Relaxed structures from a DFT study of SiH(NMe2)3 adsorbed on bare Cu2O(111)

They can include metastable forms and reference structures, such as a clean host or a free molecule. Learned potentials proposed many of the starting structures, and made any amorphous part.

A slab (C6Cu64H19N3O32Si), relaxed in r2SCAN+rVV10 with the first 48 atoms held:
125
Lattice="11.9648 0 0 -5.9824 10.3618 0 0 0 30" pbc="T T F"
O 3.5 1.739 5
O 9.482 1.739 5
O 0.509 6.92 5
O 6.491 6.92 5
Cu -1.04 2.603 5.627
Cu 4.942 2.603 5.627
Cu -4.031 7.784 5.627
Cu 1.951 7.784 5.627
Cu 3.378 0.077 5.687
Cu 9.361 0.077 5.687
Cu 2.124 2.662 5.716
Cu 8.107 2.662 5.716
Cu 0.387 5.258 5.687
Cu 6.369 5.258 5.687
Cu -0.867 7.843 5.716
Cu 5.116 7.843 5.716
O 0.505 3.472 6.111
O 6.487 3.472 6.111
O -2.486 8.653 6.111
O 3.496 8.653 6.111
Cu -2.011 4.684 6.224
Cu 3.971 4.684 6.224
Cu -5.002 9.865 6.224
Cu 0.98 9.865 6.224
O -0.15 0.395 7.472
O 5.833 0.395 7.472
O -3.141 5.576 7.472
O 2.841 5.576 7.472
Cu 0.05 3.676 7.914
Cu 6.032 3.676 7.914
Cu -2.941 8.857 7.914
Cu 3.041 8.857 7.914
Cu 1.334 1.229 8.211
Cu 4.325 1.218 8.158
Cu 7.316 1.229 8.211
Cu 10.307 1.218 8.158
Cu -1.658 6.41 8.211
Cu 1.334 6.399 8.158
Cu 4.325 6.41 8.211
Cu 7.316 6.399 8.158
Cu 2.772 3.872 8.253
Cu 8.754 3.872 8.253
Cu -0.219 9.053 8.253
Cu 5.763 9.053 8.253
O 2.842 2.11 8.836
O 8.824 2.11 8.836
O -0.149 7.291 8.836
O 5.833 7.291 8.836
O 5.718 3.912 9.738
O -3.303 8.945 9.738
O 2.739 9.121 9.73
O -0.183 3.617 9.754
Cu 1.245 4.696 10.267
Cu 7.316 4.684 10.296
Cu -1.794 9.902 10.261
Cu 5.688 2.197 10.433
Cu 4.221 4.799 10.374
Cu -3.177 7.207 10.374
Cu 2.723 7.396 10.415
Cu 1.235 10 10.369
Cu -0.189 1.923 10.534
Cu -1.645 4.506 10.451
Cu -4.767 9.76 10.541
Cu 4.246 9.87 10.536
Cu 2.799 1.85 10.663
Cu 8.653 2.132 10.659
Cu -0.186 7.023 10.655
Cu 5.63 7.29 10.661
O 5.665 0.444 10.989
O -3.101 5.473 11.022
O 2.696 5.647 10.996
O 11.738 0.243 11.353
Cu 2.477 4.407 12.409
Cu -0.568 9.597 12.419
O 2.904 1.466 12.481
O 8.482 2.216 12.493
O -0.162 6.683 12.48
O 5.425 7.299 12.501
Cu 7.818 5.491 12.599
Cu 10.23 2.78 12.715
Cu 3.866 8.27 12.709
Cu 8.403 0.389 12.766
Cu 4.198 2.736 12.839
Cu -0.012 4.886 12.842
Cu -3.056 10.017 12.841
Cu 6.948 3.157 12.878
Cu 5.433 5.511 12.945
Cu -1.724 7.546 12.928
Cu 7.149 7.846 12.87
Cu 1.127 7.937 12.863
Cu 1.369 2.367 12.996
Cu 11.583 0.205 13.212
O 2.396 9.071 13.424
O -0.151 3.213 13.492
O -3.214 8.344 13.532
O 5.426 3.832 13.585
H 3.956 9 15.095
N 11.411 0.161 15.16
H 9.431 0.904 15.191
H 10.688 2.153 15.241
H 3.697 2.67 15.306
H 5.622 8.402 15.283
H 3.654 0.904 15.403
H -4.096 9.647 15.354
H 1.681 3.951 15.485
C 10.409 1.166 15.605
C 4.917 9.182 15.579
N 1.79 1.868 15.691
C 3.248 1.822 15.836
Si 1.063 0.334 15.972
H 0.21 3.219 16.099
C 1.294 3.164 16.142
H 10.329 1.168 16.7
H 4.782 9.154 16.666
H 3.558 1.88 16.89
H 1.63 3.386 17.165
H -4.423 8.321 17.335
N -5.04 10.302 17.637
C -4.823 8.955 18.127
H 0.319 1.847 18.259
H 6.214 8.495 18.497
C 0.458 0.844 18.66
H -4.103 8.959 18.954
H 11.46 0.511 19.075
H 1.168 0.909 19.495

A slab (C6Cu64H19N3O32Si), relaxed in r2SCAN+rVV10 with the first 48 atoms held:
125
Lattice="11.9648 0 0 -5.9824 10.3618 0 0 0 30" pbc="T T F"
O 3.5 1.739 5
O 9.482 1.739 5
O 0.509 6.92 5
O 6.491 6.92 5
Cu -1.04 2.603 5.627
Cu 4.942 2.603 5.627
Cu -4.031 7.784 5.627
Cu 1.951 7.784 5.627
Cu 3.378 0.077 5.687
Cu 9.361 0.077 5.687
Cu 2.124 2.662 5.716
Cu 8.107 2.662 5.716
Cu 0.387 5.258 5.687
Cu 6.369 5.258 5.687
Cu -0.867 7.843 5.716
Cu 5.116 7.843 5.716
O 0.505 3.472 6.111
O 6.487 3.472 6.111
O -2.486 8.653 6.111
O 3.496 8.653 6.111
Cu -2.011 4.684 6.224
Cu 3.971 4.684 6.224
Cu -5.002 9.865 6.224
Cu 0.98 9.865 6.224
O -0.15 0.395 7.472
O 5.833 0.395 7.472
O -3.141 5.576 7.472
O 2.841 5.576 7.472
Cu 0.05 3.676 7.914
Cu 6.032 3.676 7.914
Cu -2.941 8.857 7.914
Cu 3.041 8.857 7.914
Cu 1.334 1.229 8.211
Cu 4.325 1.218 8.158
Cu 7.316 1.229 8.211
Cu 10.307 1.218 8.158
Cu -1.658 6.41 8.211
Cu 1.334 6.399 8.158
Cu 4.325 6.41 8.211
Cu 7.316 6.399 8.158
Cu 2.772 3.872 8.253
Cu 8.754 3.872 8.253
Cu -0.219 9.053 8.253
Cu 5.763 9.053 8.253
O 2.842 2.11 8.836
O 8.824 2.11 8.836
O -0.149 7.291 8.836
O 5.833 7.291 8.836
O 5.711 3.909 9.737
O -3.284 8.938 9.739
O 2.738 9.139 9.732
O -0.193 3.622 9.756
Cu 1.238 4.687 10.284
Cu 7.312 4.684 10.286
Cu -1.782 9.894 10.281
Cu 5.681 2.196 10.435
Cu 4.214 4.804 10.364
Cu -3.175 7.2 10.377
Cu 2.719 7.416 10.415
Cu 1.232 10.006 10.386
Cu -0.19 1.925 10.533
Cu -1.656 4.514 10.454
Cu -4.758 9.754 10.517
Cu 4.246 9.87 10.549
Cu 2.802 1.839 10.657
Cu 8.649 2.139 10.66
Cu -0.16 7.044 10.657
Cu 5.582 7.269 10.652
O 5.663 0.451 11.011
O -3.115 5.473 11.037
O 2.687 5.661 10.976
O 11.753 0.238 11.337
Cu 2.529 4.48 12.443
O 2.868 1.474 12.478
O 8.456 2.243 12.493
O -0.12 6.743 12.487
O 5.366 7.252 12.489
Cu -0.587 9.664 12.488
Cu 7.77 5.447 12.595
Cu 10.191 2.838 12.731
Cu 8.361 0.423 12.79
Cu -0.002 4.939 12.845
Cu 7.107 7.815 12.78
Cu 3.862 8.272 12.787
Cu 1.331 2.433 12.891
Cu 4.154 2.731 12.886
Cu 6.909 3.143 12.913
Cu -1.712 7.573 12.889
Cu 1.15 8.006 12.903
Cu -3.124 10.015 12.875
Cu 5.379 5.472 12.967
Cu 0.062 0.037 13.171
O -0.173 3.259 13.469
O -3.255 8.293 13.46
O 2.428 9.123 13.491
O 5.39 3.803 13.641
H 9.885 0.151 14.982
H 4.786 0.502 14.996
N -5.954 10.32 15.127
H 10.757 1.689 15.204
H 1.452 2.161 15.164
H 6.766 8.34 15.228
H 4.998 8.466 15.198
H 3.802 1.939 15.323
C 10.715 0.639 15.5
H -2.044 8.649 15.636
C 5.915 8.914 15.593
C 4.06 0.946 15.696
N 2.882 0.09 15.797
Si 1.38 0.897 15.917
C -2.728 9.149 16.328
H -3.591 8.501 16.457
H 10.549 0.568 16.58
H 4.561 1.064 16.667
H 5.873 8.87 16.689
H 0.099 3.147 16.916
H -2.222 9.253 17.298
N 0.946 1.324 17.518
C 0.185 2.524 17.808
H -0.83 2.296 18.162
H -4.213 9.982 18.423
H 0.685 3.114 18.587
C 1.148 0.479 18.676
H 0.198 0.103 19.082
H 1.652 1.033 19.478

A slab (C6Cu64H19N3O32Si), relaxed in r2SCAN+rVV10 with the first 48 atoms held:
125
Lattice="11.9648 0 0 -5.9824 10.3618 0 0 0 30" pbc="T T F"
O 3.5 1.739 5
O 9.482 1.739 5
O 0.509 6.92 5
O 6.491 6.92 5
Cu -1.04 2.603 5.627
Cu 4.942 2.603 5.627
Cu -4.031 7.784 5.627
Cu 1.951 7.784 5.627
Cu 3.378 0.077 5.687
Cu 9.361 0.077 5.687
Cu 2.124 2.662 5.716
Cu 8.107 2.662 5.716
Cu 0.387 5.258 5.687
Cu 6.369 5.258 5.687
Cu -0.867 7.843 5.716
Cu 5.116 7.843 5.716
O 0.505 3.472 6.111
O 6.487 3.472 6.111
O -2.486 8.653 6.111
O 3.496 8.653 6.111
Cu -2.011 4.684 6.224
Cu 3.971 4.684 6.224
Cu -5.002 9.865 6.224
Cu 0.98 9.865 6.224
O -0.15 0.395 7.472
O 5.833 0.395 7.472
O -3.141 5.576 7.472
O 2.841 5.576 7.472
Cu 0.05 3.676 7.914
Cu 6.032 3.676 7.914
Cu -2.941 8.857 7.914
Cu 3.041 8.857 7.914
Cu 1.334 1.229 8.211
Cu 4.325 1.218 8.158
Cu 7.316 1.229 8.211
Cu 10.307 1.218 8.158
Cu -1.658 6.41 8.211
Cu 1.334 6.399 8.158
Cu 4.325 6.41 8.211
Cu 7.316 6.399 8.158
Cu 2.772 3.872 8.253
Cu 8.754 3.872 8.253
Cu -0.219 9.053 8.253
Cu 5.763 9.053 8.253
O 2.842 2.11 8.836
O 8.824 2.11 8.836
O -0.149 7.291 8.836
O 5.833 7.291 8.836
O 5.719 3.915 9.739
O -3.296 8.944 9.74
O 2.732 9.129 9.728
O -0.172 3.606 9.76
Cu 1.251 4.678 10.297
Cu 7.321 4.682 10.298
Cu -1.787 9.903 10.263
Cu 5.696 2.199 10.429
Cu -1.631 4.508 10.448
Cu 4.222 4.808 10.369
Cu -3.172 7.207 10.38
Cu 2.717 7.408 10.419
Cu 1.232 10.007 10.375
Cu -0.193 1.914 10.549
Cu -4.768 9.747 10.541
Cu 4.24 9.868 10.536
Cu 2.818 1.849 10.656
Cu 8.693 2.151 10.664
Cu -0.201 7.022 10.656
Cu 5.616 7.277 10.653
O 5.665 0.453 10.998
O -3.091 5.472 11.018
O 2.693 5.657 10.991
O 11.736 0.225 11.355
Cu -0.592 9.622 12.438
O 2.903 1.487 12.477
O 8.538 2.256 12.5
Cu 2.559 4.482 12.463
O -0.19 6.706 12.488
O 5.408 7.267 12.483
Cu 7.826 5.503 12.593
Cu 8.424 0.431 12.754
Cu 10.279 2.808 12.769
Cu 1.115 7.959 12.829
Cu 3.889 8.288 12.766
Cu -3.069 10.033 12.841
Cu 1.374 2.43 12.899
Cu 4.197 2.73 12.9
Cu 6.982 3.16 12.891
Cu 0.015 4.917 12.876
Cu 5.429 5.473 12.916
Cu 7.137 7.855 12.867
Cu -1.745 7.578 12.96
Cu 5.708 10.334 13.204
O 2.383 9.103 13.372
O -0.097 3.242 13.538
O 5.451 3.809 13.607
O -3.236 8.38 13.572
H 2.901 6.629 14.908
H 6.388 7.778 14.96
H 1.205 1.507 15.14
H 9.696 0.579 15.243
H -1.073 1.895 15.246
H 4.595 6.212 15.225
N 5.742 10.319 15.164
H -4.097 10.23 15.28
C 1.07 0.523 15.596
C 10.666 0.896 15.625
C 3.716 6.709 15.644
H 2.052 8.897 15.762
Si 5.604 8.635 15.873
N 3.992 8.105 15.952
H 3.413 6.157 16.543
H -3.704 8.11 16.468
C 2.824 8.755 16.526
H 1.097 0.633 16.685
H 10.64 0.94 16.722
H 3.069 9.725 16.952
H 2.411 8.136 17.333
N 6.419 8.55 17.375
C -4.11 8.358 17.451
H -3.588 9.255 17.814
H -3.872 7.535 18.136
H 4.712 8.837 18.555
C 5.798 8.805 18.657
H 6.13 9.757 19.098
H 6.044 8.009 19.37

A slab (C6Cu64H19N3O32Si), relaxed in r2SCAN+rVV10 with the first 48 atoms held:
125
Lattice="11.9648 0 0 -5.9824 10.3618 0 0 0 30" pbc="T T F"
O 3.5 1.739 5
O 9.482 1.739 5
O 0.509 6.92 5
O 6.491 6.92 5
Cu -1.04 2.603 5.627
Cu 4.942 2.603 5.627
Cu -4.031 7.784 5.627
Cu 1.951 7.784 5.627
Cu 3.378 0.077 5.687
Cu 9.361 0.077 5.687
Cu 2.124 2.662 5.716
Cu 8.107 2.662 5.716
Cu 0.387 5.258 5.687
Cu 6.369 5.258 5.687
Cu -0.867 7.843 5.716
Cu 5.116 7.843 5.716
O 0.505 3.472 6.111
O 6.487 3.472 6.111
O -2.486 8.653 6.111
O 3.496 8.653 6.111
Cu -2.011 4.684 6.224
Cu 3.971 4.684 6.224
Cu -5.002 9.865 6.224
Cu 0.98 9.865 6.224
O -0.15 0.395 7.472
O 5.833 0.395 7.472
O -3.141 5.576 7.472
O 2.841 5.576 7.472
Cu 0.05 3.676 7.914
Cu 6.032 3.676 7.914
Cu -2.941 8.857 7.914
Cu 3.041 8.857 7.914
Cu 1.334 1.229 8.211
Cu 4.325 1.218 8.158
Cu 7.316 1.229 8.211
Cu 10.307 1.218 8.158
Cu -1.658 6.41 8.211
Cu 1.334 6.399 8.158
Cu 4.325 6.41 8.211
Cu 7.316 6.399 8.158
Cu 2.772 3.872 8.253
Cu 8.754 3.872 8.253
Cu -0.219 9.053 8.253
Cu 5.763 9.053 8.253
O 2.842 2.11 8.836
O 8.824 2.11 8.836
O -0.149 7.291 8.836
O 5.833 7.291 8.836
O -0.326 3.704 9.731
O 5.771 3.904 9.742
O 2.754 8.911 9.749
O -3.163 9.095 9.742
Cu -1.744 4.745 10.312
Cu 4.187 4.67 10.334
Cu 1.295 9.917 10.297
Cu -0.274 1.993 10.443
Cu 1.173 4.523 10.438
Cu 7.272 4.787 10.382
Cu 2.697 7.174 10.398
Cu -3.15 7.382 10.447
Cu -1.672 9.989 10.39
Cu 5.82 2.193 10.45
Cu 4.252 9.744 10.455
Cu -4.69 9.869 10.455
Cu 8.751 1.841 10.658
Cu 2.89 2.133 10.666
Cu -0.193 7.022 10.665
Cu 5.935 7.283 10.668
O 11.706 0.273 11.133
O 5.824 0.46 11.063
O 2.639 5.444 11.056
O -3.199 5.649 11.064
O 8.642 1.473 12.477
O 2.957 2.188 12.503
Cu 9.027 4.427 12.483
O -0.236 6.678 12.497
O 6.08 7.276 12.509
Cu 0.144 9.588 12.468
Cu 3.667 5.498 12.642
Cu -4.334 8.27 12.747
Cu 3.015 0.356 12.795
Cu 1.212 2.714 12.812
Cu 0.238 0.17 12.935
Cu 7.327 2.712 12.869
Cu 4.511 3.126 12.863
Cu -0.432 4.888 12.915
Cu 6.063 5.475 12.933
Cu 4.375 7.834 12.934
Cu -1.551 7.915 12.875
Cu 2.625 10.024 12.86
Cu 10.169 2.386 12.978
Cu 1.319 7.553 12.985
O -2.835 9.033 13.446
O -0.339 3.221 13.612
O 6.051 3.785 13.556
O 2.796 8.379 13.612
H -5.669 10.269 14.469
H 9.342 1.516 15.218
H 3.063 1.683 15.2
H 6.297 7.029 15.241
H 1.442 2.371 15.407
H -4.255 8.096 15.375
H 3.605 10.128 15.4
C 9.626 0.723 15.928
C 2.254 1.852 15.924
C 6.87 7.668 15.93
Si -5.704 10.333 16.057
H -2.393 9.867 16.336
H -1.008 3.074 16.361
N 1.787 0.6 16.495
N 10.944 0.963 16.485
H 4.196 7.67 16.487
N 6.037 8.713 16.497
H 8.866 0.702 16.72
H 2.638 2.516 16.709
H 7.277 7.025 16.72
C -0.89 2.272 17.102
C -3.13 10.174 17.089
C 4.862 8.202 17.179
H 0.087 2.37 17.574
H 4.307 9.018 17.64
H -3.538 9.284 17.565
H 3.369 0.402 17.855
H 10.308 2.398 17.873
H 5.162 7.503 17.968

A slab (C6Cu64H19N3O32Si), relaxed in r2SCAN+rVV10 with the first 48 atoms held:
125
Lattice="11.9648 0 0 -5.9824 10.3618 0 0 0 30" pbc="T T F"
O 3.5 1.739 5
O 9.482 1.739 5
O 0.509 6.92 5
O 6.491 6.92 5
Cu -1.04 2.603 5.627
Cu 4.942 2.603 5.627
Cu -4.031 7.784 5.627
Cu 1.951 7.784 5.627
Cu 3.378 0.077 5.687
Cu 9.361 0.077 5.687
Cu 2.124 2.662 5.716
Cu 8.107 2.662 5.716
Cu 0.387 5.258 5.687
Cu 6.369 5.258 5.687
Cu -0.867 7.843 5.716
Cu 5.116 7.843 5.716
O 0.505 3.472 6.111
O 6.487 3.472 6.111
O -2.486 8.653 6.111
O 3.496 8.653 6.111
Cu -2.011 4.684 6.224
Cu 3.971 4.684 6.224
Cu -5.002 9.865 6.224
Cu 0.98 9.865 6.224
O -0.15 0.395 7.472
O 5.833 0.395 7.472
O -3.141 5.576 7.472
O 2.841 5.576 7.472
Cu 0.05 3.676 7.914
Cu 6.032 3.676 7.914
Cu -2.941 8.857 7.914
Cu 3.041 8.857 7.914
Cu 1.334 1.229 8.211
Cu 4.325 1.218 8.158
Cu 7.316 1.229 8.211
Cu 10.307 1.218 8.158
Cu -1.658 6.41 8.211
Cu 1.334 6.399 8.158
Cu 4.325 6.41 8.211
Cu 7.316 6.399 8.158
Cu 2.772 3.872 8.253
Cu 8.754 3.872 8.253
Cu -0.219 9.053 8.253
Cu 5.763 9.053 8.253
O 2.842 2.11 8.836
O 8.824 2.11 8.836
O -0.149 7.291 8.836
O 5.833 7.291 8.836
O 5.631 3.812 9.728
O -3.174 8.921 9.748
O 2.605 9.223 9.665
O -0.174 3.811 9.752
Cu 7.233 4.604 10.265
Cu 1.285 4.828 10.314
Cu 4.227 9.941 10.263
Cu -0.159 2.066 10.37
Cu -1.677 4.63 10.44
Cu 4.207 4.815 10.37
Cu -3.142 7.18 10.389
Cu 2.663 7.526 10.421
Cu -4.664 9.796 10.407
Cu 5.613 2.139 10.542
Cu -1.757 9.836 10.538
Cu 1.098 10.006 10.462
Cu 2.708 1.942 10.668
Cu 8.557 2.196 10.662
Cu -0.158 7.247 10.67
Cu 5.562 7.381 10.676
O -0.187 0.322 10.979
O 8.747 5.438 11.016
O 2.758 5.78 11.007
O 5.616 0.445 11.311
Cu 7.545 5.761 12.43
O 2.557 1.817 12.518
O 8.302 2.283 12.502
O -0.057 7.216 12.507
O 5.227 7.554 12.515
Cu 3.728 8.731 12.548
Cu 8.371 0.342 12.588
Cu 10.764 0.612 12.557
Cu 2.327 4.828 12.589
Cu 1.358 8.52 12.576
Cu 6.785 3.329 12.748
Cu -0.142 5.366 12.727
Cu -1.745 7.979 12.694
Cu -3.371 10.34 12.72
Cu 9.998 2.943 12.817
Cu 3.936 2.998 12.847
Cu 6.978 8.079 12.818
Cu 1.021 2.786 12.879
Cu 5.219 5.757 12.916
Cu 5.807 0.172 13.152
O -3.335 8.621 13.305
O -0.438 3.701 13.405
O 5.266 4.043 13.473
H 2.7 9.754 14.645
H 1.544 6.145 14.696
H -0.852 6.394 14.856
H 5.646 2.353 15.03
N 5.801 0.232 15.107
H 3.831 0.999 15.183
H 7.307 1.741 15.196
H -2.075 9.602 15.152
C 6.273 1.597 15.506
C 1.652 6.838 15.549
H 2.614 7.34 15.456
N 0.552 7.797 15.541
C 4.384 0.132 15.556
O 2.44 9.809 15.589
C -0.718 7.107 15.681
H -1.565 7.79 15.662
Si 0.916 9.411 15.975
H 1.653 6.232 16.465
H 6.198 1.716 16.592
H -0.759 6.524 16.613
H 4.329 0.134 16.651
H 8.327 0.774 17.672
N 0.805 9.71 17.652
H -0.717 8.297 17.982
C 7.636 0.29 18.359
C -0.088 8.992 18.537
H 7.042 1.064 18.865
H -0.749 9.68 19.082
H 2.246 10.136 19.125
H 0.473 8.414 19.285

A slab (C6Cu64H19N3O32Si), relaxed in r2SCAN+rVV10 with the first 48 atoms held:
125
Lattice="11.9648 0 0 -5.9824 10.3618 0 0 0 30" pbc="T T F"
O 3.5 1.739 5
O 9.482 1.739 5
O 0.509 6.92 5
O 6.491 6.92 5
Cu -1.04 2.603 5.627
Cu 4.942 2.603 5.627
Cu -4.031 7.784 5.627
Cu 1.951 7.784 5.627
Cu 3.378 0.077 5.687
Cu 9.361 0.077 5.687
Cu 2.124 2.662 5.716
Cu 8.107 2.662 5.716
Cu 0.387 5.258 5.687
Cu 6.369 5.258 5.687
Cu -0.867 7.843 5.716
Cu 5.116 7.843 5.716
O 0.505 3.472 6.111
O 6.487 3.472 6.111
O -2.486 8.653 6.111
O 3.496 8.653 6.111
Cu -2.011 4.684 6.224
Cu 3.971 4.684 6.224
Cu -5.002 9.865 6.224
Cu 0.98 9.865 6.224
O -0.15 0.395 7.472
O 5.833 0.395 7.472
O -3.141 5.576 7.472
O 2.841 5.576 7.472
Cu 0.05 3.676 7.914
Cu 6.032 3.676 7.914
Cu -2.941 8.857 7.914
Cu 3.041 8.857 7.914
Cu 1.334 1.229 8.211
Cu 4.325 1.218 8.158
Cu 7.316 1.229 8.211
Cu 10.307 1.218 8.158
Cu -1.658 6.41 8.211
Cu 1.334 6.399 8.158
Cu 4.325 6.41 8.211
Cu 7.316 6.399 8.158
Cu 2.772 3.872 8.253
Cu 8.754 3.872 8.253
Cu -0.219 9.053 8.253
Cu 5.763 9.053 8.253
O 2.842 2.11 8.836
O 8.824 2.11 8.836
O -0.149 7.291 8.836
O 5.833 7.291 8.836
O 5.712 3.909 9.738
O -3.286 8.938 9.739
O 2.741 9.137 9.733
O -0.191 3.618 9.756
Cu 1.239 4.684 10.283
Cu 7.314 4.683 10.286
Cu -1.783 9.895 10.279
Cu 5.682 2.196 10.435
Cu 4.214 4.802 10.365
Cu -3.174 7.2 10.376
Cu 2.72 7.413 10.416
Cu 1.234 10.005 10.384
Cu -0.19 1.922 10.535
Cu -1.653 4.51 10.453
Cu -4.758 9.754 10.521
Cu 4.248 9.868 10.553
Cu 2.804 1.841 10.658
Cu 8.654 2.135 10.661
Cu -0.16 7.038 10.657
Cu 5.581 7.27 10.651
O 5.664 0.45 11.008
O -3.112 5.471 11.033
O 2.687 5.658 10.978
O 11.754 0.236 11.344
Cu 2.524 4.475 12.443
O 2.875 1.476 12.479
O 8.462 2.233 12.494
O -0.12 6.728 12.486
O 5.37 7.253 12.488
Cu -0.582 9.65 12.476
Cu 7.778 5.447 12.595
Cu 10.197 2.824 12.738
Cu 8.362 0.413 12.79
Cu -0.001 4.925 12.849
Cu 7.114 7.816 12.768
Cu 3.861 8.265 12.786
Cu 1.338 2.425 12.9
Cu 4.163 2.736 12.877
Cu 6.918 3.14 12.911
Cu -1.71 7.564 12.887
Cu 1.149 7.992 12.903
Cu -3.113 10.019 12.884
Cu 5.388 5.474 12.965
Cu 0.082 0.019 13.174
O -0.168 3.245 13.477
O -3.25 8.291 13.456
O 2.424 9.113 13.491
O 5.4 3.805 13.635
H 9.907 0.052 14.991
H 4.807 0.777 15.003
N -5.926 10.275 15.129
H 10.74 1.61 15.222
H 6.854 8.317 15.227
H 5.085 8.388 15.185
H 1.34 2.187 15.275
H 3.7 2.114 15.353
C 10.725 0.556 15.51
H -1.827 8.857 15.524
C 5.983 8.863 15.588
N 2.923 0.177 15.725
C 4.03 1.131 15.696
Si 1.374 0.875 15.943
C -2.585 9.25 16.209
H -3.384 8.515 16.259
H 10.563 0.473 16.59
H 4.492 1.25 16.686
H 5.936 8.814 16.684
H 0.019 2.978 17.154
H -2.127 9.347 17.204
N 0.965 1.155 17.583
C 0.169 2.296 17.992
H -4.118 9.771 18.327
H -0.819 1.997 18.369
C 1.241 0.236 18.668
H 0.676 2.85 18.793
H -5.664 10.175 19.09
H 1.772 0.743 19.484

A slab (C6Cu64H19N3O32Si), relaxed in r2SCAN+rVV10 with the first 48 atoms held:
125
Lattice="11.9648 0 0 -5.9824 10.3618 0 0 0 30" pbc="T T F"
O 3.5 1.739 5
O 9.482 1.739 5
O 0.509 6.92 5
O 6.491 6.92 5
Cu -1.04 2.603 5.627
Cu 4.942 2.603 5.627
Cu -4.031 7.784 5.627
Cu 1.951 7.784 5.627
Cu 3.378 0.077 5.687
Cu 9.361 0.077 5.687
Cu 2.124 2.662 5.716
Cu 8.107 2.662 5.716
Cu 0.387 5.258 5.687
Cu 6.369 5.258 5.687
Cu -0.867 7.843 5.716
Cu 5.116 7.843 5.716
O 0.505 3.472 6.111
O 6.487 3.472 6.111
O -2.486 8.653 6.111
O 3.496 8.653 6.111
Cu -2.011 4.684 6.224
Cu 3.971 4.684 6.224
Cu -5.002 9.865 6.224
Cu 0.98 9.865 6.224
O -0.15 0.395 7.472
O 5.833 0.395 7.472
O -3.141 5.576 7.472
O 2.841 5.576 7.472
Cu 0.05 3.676 7.914
Cu 6.032 3.676 7.914
Cu -2.941 8.857 7.914
Cu 3.041 8.857 7.914
Cu 1.334 1.229 8.211
Cu 4.325 1.218 8.158
Cu 7.316 1.229 8.211
Cu 10.307 1.218 8.158
Cu -1.658 6.41 8.211
Cu 1.334 6.399 8.158
Cu 4.325 6.41 8.211
Cu 7.316 6.399 8.158
Cu 2.772 3.872 8.253
Cu 8.754 3.872 8.253
Cu -0.219 9.053 8.253
Cu 5.763 9.053 8.253
O 2.842 2.11 8.836
O 8.824 2.11 8.836
O -0.149 7.291 8.836
O 5.833 7.291 8.836
O 5.567 4.014 9.691
O 2.623 8.979 9.73
O -0.168 3.801 9.753
O -3.171 8.992 9.758
Cu 4.206 9.814 10.248
Cu 7.199 4.71 10.258
Cu -1.699 9.996 10.303
Cu -0.154 2.046 10.357
Cu 5.615 2.316 10.431
Cu -1.675 4.644 10.422
Cu -3.155 7.24 10.357
Cu -4.685 9.818 10.428
Cu 1.197 9.976 10.378
Cu 4.091 4.824 10.505
Cu 1.25 4.698 10.566
Cu 2.606 7.313 10.565
Cu 2.746 2.016 10.658
Cu 8.569 2.264 10.655
Cu -0.288 7.153 10.66
Cu 5.586 7.459 10.659
O 11.713 0.292 10.957
O 5.74 0.58 11.039
O 8.751 5.493 10.973
O 2.643 5.638 11.377
Cu 10.537 0.751 12.362
Cu 7.608 5.984 12.392
O 2.678 1.891 12.486
O 8.23 2.523 12.466
O -0.437 7.064 12.502
O 5.247 7.793 12.466
Cu -0.805 10.057 12.618
Cu 1.061 2.761 12.741
Cu -0.36 5.234 12.747
Cu 4.012 3.143 12.771
Cu 6.75 3.562 12.8
Cu 0.905 8.286 12.839
Cu 3.687 8.735 12.791
Cu 2.725 0.087 12.862
Cu 8.192 0.738 12.92
Cu 9.95 3.028 12.873
Cu 5.266 6.001 12.903
Cu -1.981 7.966 12.948
Cu 6.971 8.277 12.897
Cu 2.5 5.513 13.242
O -0.403 3.559 13.45
O 5.242 4.294 13.456
O 2.156 9.403 13.511
O -3.429 8.806 13.608
H 4.306 1.196 14.975
H 1.929 1.309 14.989
H 2.307 7.779 15.101
N 2.389 5.652 15.195
H 0.415 6.414 15.179
H 0.504 4.659 15.321
H 3.938 7.117 15.29
H 5.278 2.551 15.571
H 1.078 2.724 15.599
N 3.192 2.861 15.609
C 0.968 5.59 15.639
C 2.895 7.003 15.591
C 4.357 1.989 15.737
C 1.96 2.102 15.749
H 4.821 4.91 15.834
Si 3.447 4.48 16.113
H 4.404 1.501 16.721
H 1.889 1.607 16.729
H 0.906 5.701 16.727
H 2.815 7.134 16.677
N 3.223 4.721 17.799
H 1.543 3.47 17.979
H 4.87 6.01 17.957
C 2.176 4.109 18.592
C 4.064 5.611 18.573
H 3.496 6.459 18.982
H 1.531 4.867 19.06
H 2.598 3.495 19.398
H 4.516 5.08 19.42
